Relaxed crystal structures

Ga3AlP4 (I-42m), relaxed in r2SCANh:
{"group": "I-42m", "cell": {"a": 5.451, "c": 10.902}, "sites": [["Ga", "2a", 0, 0, 0], ["Ga", "4d", 0, 0.5, 0.25], ["Al", "2b", 0, 0, 0.5], ["P", "8i", 0.2503, 0.2503, 0.375]]}
